Relaxed structures: Ta(110) on KBr(110) (rock salt structure)

The metal film is strained to fit the substrate, and the learned potential PET-MAD placed it. DFT then relaxed the substrate's upper half and the film's two nearest planes, with the rest of the film rigid.

The substrate's slab alone (12 Br and 12 K atoms), relaxed in r2SCAN+rVV10:
24
Lattice="4.6221 6.5366 0 -9.2442 6.5366 0 0 0 28.1124" pbc="T T F"
Br -4.617 3.266 5.5
Br 0.005 3.266 5.5
K -4.625 6.532 5.529
K -0.003 6.532 5.529
K 4.619 6.532 5.529
Br -4.617 9.803 5.5
K -2.311 3.268 7.754
K 2.311 3.268 7.754
Br -6.933 6.537 7.754
Br -2.311 6.537 7.754
Br 2.311 6.537 7.754
K -2.311 9.805 7.754
Br -0.003 3.257 10.113
Br -4.624 9.796 10.112
Br -0.007 9.798 10.103
K -9.222 6.529 10.165
K -4.647 6.529 10.158
K -0.001 6.527 10.169
K -2.326 3.259 12.31
K 2.306 3.27 12.311
K -2.309 9.777 12.309
Br -2.338 6.523 12.425
Br 2.329 6.524 12.43
Br -6.936 6.524 12.49

The substrate's slab alone (12 Br and 12 K atoms), relaxed in r2SCAN+rVV10:
24
Lattice="4.6221 6.5366 0 -9.2442 6.5366 0 0 0 28.1124" pbc="T T F"
Br -4.617 3.266 5.5
Br 0.005 3.266 5.5
K -4.625 6.532 5.529
K -0.003 6.532 5.529
K 4.619 6.532 5.529
Br -4.617 9.803 5.5
K -2.311 3.268 7.754
K 2.311 3.268 7.754
Br -6.933 6.537 7.754
Br -2.311 6.537 7.754
Br 2.311 6.537 7.754
K -2.311 9.805 7.754
K 0 0 10.065
Br -4.622 3.268 10.065
Br 0 3.268 10.065
K -4.622 6.537 10.065
K 0 6.537 10.065
Br -4.622 9.805 10.065
K -2.313 3.263 12.29
Br -6.935 6.531 12.312
Br -2.313 6.531 12.312
Br 2.309 6.531 12.312
K -6.935 9.8 12.29
K -2.313 9.8 12.29

The strained film alone (48 Ta atoms), relaxed in r2SCAN+rVV10:
48
Lattice="4.6221 6.5366 0 -9.2442 6.5366 0 0 0 28.1124" pbc="T T F"
Ta -1.785 1.562 14.36
Ta 1.297 2.651 14.36
Ta -4.096 3.196 14.36
Ta -1.014 4.286 14.36
Ta -6.407 4.83 14.36
Ta 2.067 5.375 14.36
Ta -3.325 5.92 14.36
Ta -8.718 6.465 14.36
Ta -0.244 7.009 14.36
Ta -5.637 7.554 14.36
Ta -2.555 8.643 14.36
Ta -4.866 10.278 14.36
Ta -0.246 2.104 16.621
Ta -2.557 3.738 16.621
Ta 0.524 4.828 16.621
Ta -4.868 5.372 16.621
Ta 3.606 5.917 16.621
Ta -1.787 6.462 16.621
Ta -7.179 7.007 16.621
Ta 1.295 7.551 16.621
Ta -4.098 8.096 16.621
Ta -1.016 9.185 16.621
Ta -6.409 9.73 16.621
Ta -3.327 10.82 16.621
Ta -1.786 1.556 18.943
Ta 1.295 2.645 18.943
Ta -4.097 3.19 18.943
Ta -1.016 4.279 18.943
Ta -6.408 4.824 18.943
Ta 2.066 5.369 18.943
Ta -3.327 5.913 18.943
Ta -8.719 6.458 18.943
Ta -0.245 7.003 18.943
Ta -5.638 7.547 18.943
Ta -2.556 8.637 18.943
Ta -4.867 10.271 18.943
Ta -0.245 2.1 21.273
Ta -2.556 3.734 21.273
Ta 0.525 4.824 21.273
Ta -4.867 5.369 21.273
Ta 3.606 5.913 21.273
Ta -1.786 6.458 21.273
Ta -7.178 7.003 21.273
Ta 1.295 7.547 21.273
Ta -4.097 8.092 21.273
Ta -1.016 9.182 21.273
Ta -6.408 9.726 21.273
Ta -3.327 10.816 21.273
